Computed properties of Ra2ZrSnO6 (Fm-3m)

The starting structure is a guess, made by putting other elements into another crystal's structure, with its cell estimated from like compounds, by learned potentials and a fit to DFT's volumes.

r2SCAN: meta-GGA DFT (our DFT code), gave the structure
HSE06: hybrid DFT (our DFT code), at the r2SCAN geometry
PBEsol: plane-wave DFT (our DFT code), relaxed for itself

Computing times, on virtual CPUs of a shared Intel Xeon server
Method | k-points | One run
r2SCAN (our DFT code) | 6×6×6 | 60 s on 1 CPU
PBEsol (our DFT code) | 6×6×6 | 50 s on 1 CPU
r2SCAN+D3(BJ) (our DFT code) | 6×6×6 | 33 s on 1 CPU
MN15-L (VASP) | 6×6×6 | not given
LC-ωPBE (VASP) | 3×3×3 | not given
HSE06 (our DFT code) | 3×3×3 | 78 s on 1 CPU
HSE06+BSE (VASP) | 5×5×5 | not given
One run is the wall time to compute the 10-atom cell from scratch, at fixed geometry with those k-points, plus any analysis of its bands, orbitals and charges, which differs between methods. The time of a method with +BSE in its name includes its semilocal bands and screening, but not the run whose gap it borrows.

Spin-orbit coupling is left out of the properties listed below, though the crystal holds Ra.

The crystal is cubic (Fm-3m). Its primitive cell in extended XYZ format, in Å:
10
Lattice="-2.9767 -2.9767 4.2097 -2.9767 2.9767 4.2097 -5.9534 0 0" pbc="T T T"
O -4.472 -1.482 4.21
O -7.435 1.482 4.21
O -4.472 1.482 4.21
O -7.435 -1.482 4.21
O -5.953 0 2.114
O -5.953 0 6.305
Zr 0 0 0
Sn -5.953 0 4.21
Ra -2.977 0 2.105
Ra -8.93 0 6.314

Property | r2SCAN | HSE06 | PBEsol
Band gap (eV) | 4.43 | 5.49 | 3.84
Formation energy (eV/atom) | −2.970 | n/a | −2.789
Volume per atom (Å³) | 14.92 | n/a | 14.71
Mean static permittivity | 22.0 | n/a | 24.0
Bulk modulus (GPa) | n/a | n/a | 155
Harmonic-mean electron mass (m_e) | 0.451 | n/a | 0.455

In r2SCAN the gap is nearly direct; the valence edge is mainly O p; the conduction edge is mainly Sn s and Zr d. LC-ωPBE typically makes a semiconductor's gap 4.5 eV too wide. The hybrid LC-ωPBE in the program VASP disagrees on the band gap, giving 11.22 eV. Excitons were added by the Bethe-Salpeter equation (HSE06+BSE, in VASP), on PBEsol bands moved rigidly to the gap of HSE06. The equation's k-mesh and limited bands can put its refractive index 5% off, or 10% near the absorption edge. HSE06's gap is often 1 to 3 eV too narrow in a wide-gap crystal, and about 1 eV in a thin film, which puts the excitons too low by as much, and an index up to 15% too high. In HSE06+BSE, the mean refractive index at 589 nm is 2.19.

At 0 K, r2SCAN finds no imaginary vibration at the zone centre.